Relaxed surfaces of HfSnIr (P-62c)

Miller indices refer to the conventional cell with roughly a = 7.3 Å, c = 7.2 Å. A slab's termination, or an adsorbate's site, needn't be the most stable one. Unless it was free, the lattice is the bulk crystal's, which may come from another functional.

A (11-22) slab (24 Hf, 24 Ir and 24 Sn atoms), relaxed in r2SCAN with the first 36 atoms held:
72
Lattice="10.362 0 0 0 12.6724 0 0 0 24.2739" pbc="T T F"
Ir 10.154 8.448 10.09
Ir 4.973 10.56 10.09
Ir 5.389 2.112 10.505
Hf 2.396 2.44 10.493
Hf 7.577 3.896 10.493
Ir 0.208 4.224 10.505
Hf 7.424 8.902 10.646
Hf 2.243 10.107 10.646
Sn 9.662 1.717 10.999
Sn 4.481 4.62 10.999
Hf 1.841 6.461 11.049
Sn 4.481 8.053 10.999
Sn 9.662 10.956 10.999
Hf 7.022 12.547 11.049
Sn 3.998 0 11.485
Sn 9.179 6.336 11.485
Ir 1.299 0 11.593
Ir 6.48 6.336 11.593
Ir 7.571 2.112 12.681
Ir 2.39 4.224 12.681
Ir 2.806 8.448 13.095
Hf 10.175 8.776 13.083
Hf 4.994 10.232 13.083
Ir 7.987 10.56 13.095
Hf 4.841 2.566 13.237
Hf 10.022 3.771 13.237
Hf 9.62 0.125 13.64
Sn 1.898 1.717 13.59
Sn 7.079 4.62 13.59
Hf 4.439 6.211 13.64
Sn 7.079 8.053 13.59
Sn 1.898 10.956 13.59
Sn 6.596 0 14.075
Sn 1.415 6.336 14.075
Ir 3.897 0 14.183
Ir 9.078 6.336 14.183
Ir 2.538 2.284 7.937
Ir 7.719 4.053 7.937
Sn 1.168 0.034 8.03
Sn 6.349 6.302 8.03
Sn 6.974 1.478 8.145
Sn 1.793 4.859 8.145
Sn 1.77 7.944 8.132
Sn 6.951 11.065 8.132
Ir 7.844 8.492 8.152
Hf 4.811 8.854 8.152
Hf 9.992 10.155 8.152
Ir 2.663 10.517 8.152
Hf 10.014 2.734 8.295
Hf 4.833 3.602 8.295
Hf 4.185 0.154 8.618
Hf 9.366 6.182 8.618
Ir 3.832 6.358 9.021
Ir 9.013 12.65 9.021
Ir 5.013 8.432 15.25
Ir 10.194 10.577 15.25
Ir 10.313 2.084 15.413
Ir 5.132 4.252 15.413
Hf 7.451 2.448 15.644
Hf 2.27 3.888 15.644
Hf 2.227 8.792 15.745
Hf 7.408 10.217 15.745
Hf 6.865 6.362 16.044
Hf 1.684 12.647 16.044
Sn 9.541 8.083 16.413
Sn 4.36 10.926 16.413
Sn 4.34 1.737 16.483
Sn 9.521 4.599 16.483
Ir 6.535 0.06 16.609
Ir 1.354 6.276 16.609
Sn 3.963 6.377 16.829
Sn 9.144 12.631 16.829

A (11-22) slab (24 Hf, 24 Ir and 24 Sn atoms), relaxed in r2SCAN with the first 28 atoms held:
72
Lattice="10.362 0 0 0 12.6724 0 0 0 25.362" pbc="T T F"
Sn 9.662 1.717 10.999
Sn 4.481 4.62 10.999
Hf 1.841 6.461 11.049
Sn 4.481 8.053 10.999
Sn 9.662 10.956 10.999
Hf 7.022 12.547 11.049
Sn 3.998 0 11.485
Sn 9.179 6.336 11.485
Ir 1.299 0 11.593
Ir 6.48 6.336 11.593
Ir 7.571 2.112 12.681
Ir 2.39 4.224 12.681
Ir 2.806 8.448 13.095
Hf 10.175 8.776 13.083
Hf 4.994 10.232 13.083
Ir 7.987 10.56 13.095
Hf 4.841 2.566 13.237
Hf 10.022 3.771 13.237
Hf 9.62 0.125 13.64
Sn 1.898 1.717 13.59
Sn 7.079 4.62 13.59
Hf 4.439 6.211 13.64
Sn 7.079 8.053 13.59
Sn 1.898 10.956 13.59
Sn 6.596 0 14.075
Sn 1.415 6.336 14.075
Ir 3.897 0 14.183
Ir 9.078 6.336 14.183
Ir 2.524 2.23 7.938
Sn 1.802 4.838 8.027
Sn 1.86 7.988 8.032
Sn 7.093 1.741 8.143
Ir 7.869 8.474 8.137
Ir 2.87 10.502 8.141
Sn 6.979 11.108 8.054
Hf 4.96 8.783 8.182
Hf 9.993 10.108 8.181
Hf 10.145 2.619 8.31
Hf 4.742 3.565 8.305
Sn 1.27 12.609 8.462
Hf 4.349 0.155 8.613
Sn 6.538 6.113 8.611
Hf 9.608 6.373 8.655
Ir 3.804 6.348 8.996
Ir 8.978 12.656 9.006
Ir 10.321 8.434 10.167
Ir 5.131 10.567 10.151
Ir 0.136 4.226 10.39
Ir 5.42 2.118 10.463
Hf 2.365 2.447 10.488
Hf 7.558 3.873 10.534
Hf 7.402 8.966 10.601
Hf 2.272 10.095 10.576
Ir 5.013 8.47 15.244
Ir 10.215 10.566 15.258
Ir 10.32 2.054 15.404
Hf 2.551 3.93 15.529
Ir 5.183 4.243 15.517
Hf 7.515 2.404 15.713
Hf 2.231 8.814 15.729
Hf 7.417 10.198 15.739
Hf 1.705 12.644 16.039
Hf 6.978 6.386 16.085
Sn 9.586 8.091 16.417
Sn 4.367 10.939 16.421
Sn 4.413 1.702 16.547
Sn 9.735 4.543 16.511
Ir 1.426 6.343 16.608
Ir 6.569 12.671 16.632
Sn 9.178 12.594 16.843
Sn 4.025 6.433 16.852
Ir 7.265 4.282 17.429

A (10-11) slab (18 Hf, 18 Ir and 18 Sn atoms), relaxed in r2SCAN with the first 18 atoms held:
54
Lattice="7.3164 0 0 3.6582 9.6948 0 0 0 28.739" pbc="T T F"
Sn 5.334 2.777 12.296
Hf 9.421 9.488 12.944
Ir 3.658 7.156 13.287
Hf 2.89 4.247 13.4
Sn 8.307 6.675 13.394
Ir 7.316 4.165 13.495
Sn 0.991 1.655 13.595
Hf 5.98 8.619 13.951
Ir 3.658 1.619 14.086
Sn 5.334 5.554 14.693
Ir 3.658 9.489 15.301
Hf 5.98 2.488 15.436
Sn 8.307 9.452 15.792
Ir 7.316 6.942 15.892
Sn 8.307 4.432 15.993
Hf 2.89 6.86 15.987
Ir 3.658 3.951 16.1
Hf 2.105 1.619 16.443
Sn 9.113 6.904 7.493
Sn 0.863 1.121 8.239
Sn 4.673 5.677 8.399
Hf 2.096 3.918 8.45
Ir 3.51 1.624 8.76
Ir 3.801 8.187 8.776
Hf 6.508 8.37 8.791
Hf 5.822 3.039 9.279
Ir 7.361 5.75 9.291
Sn 9.058 9.659 9.647
Ir 3.646 4.082 10.599
Hf 9.667 6.596 10.601
Ir 7.285 1.306 11.062
Sn 8.226 3.82 11.057
Hf 2.91 1.267 11.198
Sn 4.635 8.567 11.243
Ir 7.331 8.16 11.288
Hf 5.751 5.77 11.553
Sn 5.357 8.347 17.06
Hf 5.768 5.35 17.833
Sn 4.609 2.54 18.136
Ir 7.31 2.936 18.061
Hf 6.582 0.155 18.192
Ir 3.616 0.113 18.329
Sn 8.269 7.314 18.3
Hf 2.357 4.543 18.828
Ir 3.665 7.042 18.792
Sn 1.73 1.505 19.81
Ir 7.295 5.488 20.037
Hf 5.87 8.082 20.098
Hf 6.451 2.863 20.53
Ir 3.809 3.022 20.579
Ir 10.835 9.456 20.614
Hf 9.422 7.158 20.906
Sn 4.53 0.344 21.124
Sn 4.662 5.468 21.057

A (10-12) slab (24 Hf, 24 Ir and 24 Sn atoms), relaxed in r2SCAN with the first 24 atoms held:
72
Lattice="7.3164 0 0 0 14.6435 0 0 0 27.7" pbc="T T F"
Ir 0 5.641 11.987
Hf 6.548 8.349 12.2
Hf 2.89 0.811 12.325
Ir 0 0.919 12.262
Ir 3.658 8.241 12.262
Ir 3.658 3.519 12.538
Sn 0.991 3.324 12.99
Sn 4.649 10.646 12.99
Ir 0 11.135 13.046
Hf 2.322 6.021 13.548
Hf 5.763 13.451 13.485
Sn 5.334 1.838 13.85
Sn 1.676 9.16 13.85
Hf 5.763 4.869 14.215
Hf 2.322 12.3 14.152
Sn 0.991 0.353 14.71
Ir 0 7.185 14.654
Sn 4.649 7.675 14.71
Ir 3.658 0.158 15.162
Ir 0 2.758 15.437
Hf 2.89 2.866 15.375
Ir 3.658 10.079 15.437
Hf 6.548 9.971 15.5
Ir 0 12.679 15.713
Sn 5.189 12.964 7.537
Sn 0.948 11.387 8.135
Hf 5.666 1.362 8.193
Sn 4.442 4.111 8.154
Hf 2.251 8.761 8.239
Ir 7.062 3.669 8.763
Ir 3.596 11.143 8.891
Ir 3.664 6.409 9.099
Ir 0 13.678 9.055
Hf 2.806 13.721 9.195
Hf 6.515 6.234 9.364
Sn 4.818 8.811 9.536
Sn 1.077 1.464 9.58
Ir 0.142 9.172 9.7
Ir 3.717 1.933 9.873
Hf 2.15 4.241 10.214
Hf 5.967 11.534 10.256
Sn 1.716 7.243 10.72
Sn 5.369 14.602 10.703
Hf 5.976 3.154 11.015
Hf 2.163 10.404 11.057
Sn 0.932 13.174 11.545
Sn 4.606 5.84 11.556
Ir 3.631 12.745 11.569
Ir 3.622 5.567 16.105
Sn 4.626 12.469 16.144
Sn 0.904 5.154 16.16
Hf 2.14 7.916 16.634
Hf 5.993 0.516 16.707
Sn 5.36 3.741 17.024
Sn 1.733 11.073 16.965
Hf 5.888 6.789 17.465
Hf 2.229 14.087 17.496
Ir 3.754 1.769 17.866
Ir 0.119 9.122 17.983
Sn 1.12 2.212 18.088
Sn 4.779 9.551 18.181
Hf 6.535 12.091 18.361
Hf 2.782 4.664 18.476
Ir 3.693 11.982 18.625
Ir 7.289 4.626 18.651
Ir 3.467 7.258 18.729
Ir 7.221 14.601 19.026
Hf 5.828 2.257 19.46
Hf 2.13 9.662 19.521
Sn 0.883 6.9 19.59
Sn 4.527 14.291 19.56
Sn 1.54 12.602 20.219

A (11-23) slab (36 Hf, 36 Ir and 36 Sn atoms), relaxed in r2SCAN with the first 43 atoms held:
108
Lattice="12.6724 0 0 6.3362 13.2017 0 0 0 27.7469" pbc="T T F"
Sn 10.956 7.298 11.567
Sn 14.389 7.298 11.567
Hf 15.113 10.432 11.677
Hf 10.107 10.252 11.798
Ir 10.56 13.039 11.788
Sn 6.336 6.728 11.947
Hf 6.461 9.78 12.114
Ir 8.448 0.163 12.276
Ir 12.672 9.141 12.541
Sn 8.053 12.378 12.583
Sn 17.292 12.378 12.583
Hf 10.232 2.311 12.694
Hf 2.566 2.131 12.814
Ir 14.785 4.917 12.805
Sn 12.672 11.808 12.964
Hf 6.211 1.658 13.13
Ir 10.56 5.243 13.293
Ir 12.672 1.02 13.557
Sn 4.62 4.256 13.6
Sn 8.053 4.256 13.6
Hf 8.776 7.391 13.711
Hf 3.771 7.211 13.831
Ir 16.897 9.997 13.822
Sn 12.672 3.687 13.981
Hf 12.798 6.738 14.147
Ir 8.448 10.324 14.31
Ir 6.336 6.1 14.574
Sn 10.956 9.337 14.616
Sn 14.389 9.337 14.616
Hf 10.232 12.472 14.727
Ir 8.448 1.876 14.838
Hf 15.238 12.291 14.848
Sn 6.336 8.767 14.997
Hf 6.211 11.819 15.164
Ir 4.224 2.202 15.326
Sn 1.717 1.215 15.633
Sn 10.956 1.215 15.633
Ir 12.672 11.18 15.591
Hf 2.44 4.35 15.744
Hf 10.107 4.17 15.864
Ir 10.56 6.956 15.855
Sn 6.336 0.646 16.014
Hf 6.461 3.697 16.18
Sn 8.206 0.309 7.49
Sn 4.562 0.244 7.582
Sn 6.362 4.737 7.844
Hf 8.894 3.26 8.021
Hf 3.757 3.226 8.057
Ir 4.102 6.028 8.212
Sn 14.228 5.213 8.332
Sn 11.01 5.309 8.294
Ir 8.461 6.221 8.44
Ir 6.352 2.095 8.52
Hf 10.135 8.324 8.887
Hf 15.375 8.249 8.995
Ir 14.898 11.258 9.071
Hf 6.162 7.561 9.201
Sn 17.464 10.334 9.215
Sn 7.956 10.353 9.236
Ir 10.519 11.366 9.307
Ir 12.679 7.047 9.458
Sn 12.687 9.744 9.607
Hf 2.43 0.141 9.818
Hf 10.063 0.041 9.944
Hf 12.786 12.784 10
Ir 10.445 3.147 10.087
Ir 2.21 3.156 10.206
Ir 6.337 12.121 10.496
Sn 12.649 1.666 10.644
Sn 4.673 2.17 10.589
Sn 7.985 2.2 10.621
Hf 3.908 5.335 10.672
Hf 8.85 5.254 10.774
Ir 8.444 8.1 10.882
Hf 12.636 4.709 10.984
Ir 4.214 8.294 11.233
Ir 6.329 4.047 11.497
Ir 14.818 7.145 16.203
Sn 8.034 6.4 16.641
Ir 12.665 3.06 16.7
Sn 4.662 6.362 16.662
Sn 12.662 5.668 16.842
Ir 8.395 12.085 16.844
Hf 8.779 9.332 16.939
Hf 16.586 9.365 16.881
Ir 16.981 12.197 17.046
Hf 12.6 8.712 17.07
Hf 8.769 1.253 17.695
Ir 6.317 8.176 17.733
Hf 3.877 1.188 17.812
Sn 10.773 11.42 17.8
Ir 4.273 3.974 17.906
Sn 14.593 11.387 17.875
Hf 12.717 0.55 18.008
Ir 8.383 4.058 18.047
Sn 6.382 10.77 18.239
Hf 10.301 6.116 18.577
Ir 12.702 13.138 18.555
Hf 15.079 6.027 18.669
Ir 14.556 8.814 18.772
Hf 6.289 5.467 18.892
Ir 10.796 8.885 18.881
Sn 1.83 2.984 18.972
Sn 10.845 2.966 18.992
Sn 6.311 2.481 19.221
Ir 12.657 4.955 19.275
Hf 12.664 10.406 19.785
Sn 12.698 7.352 20.226
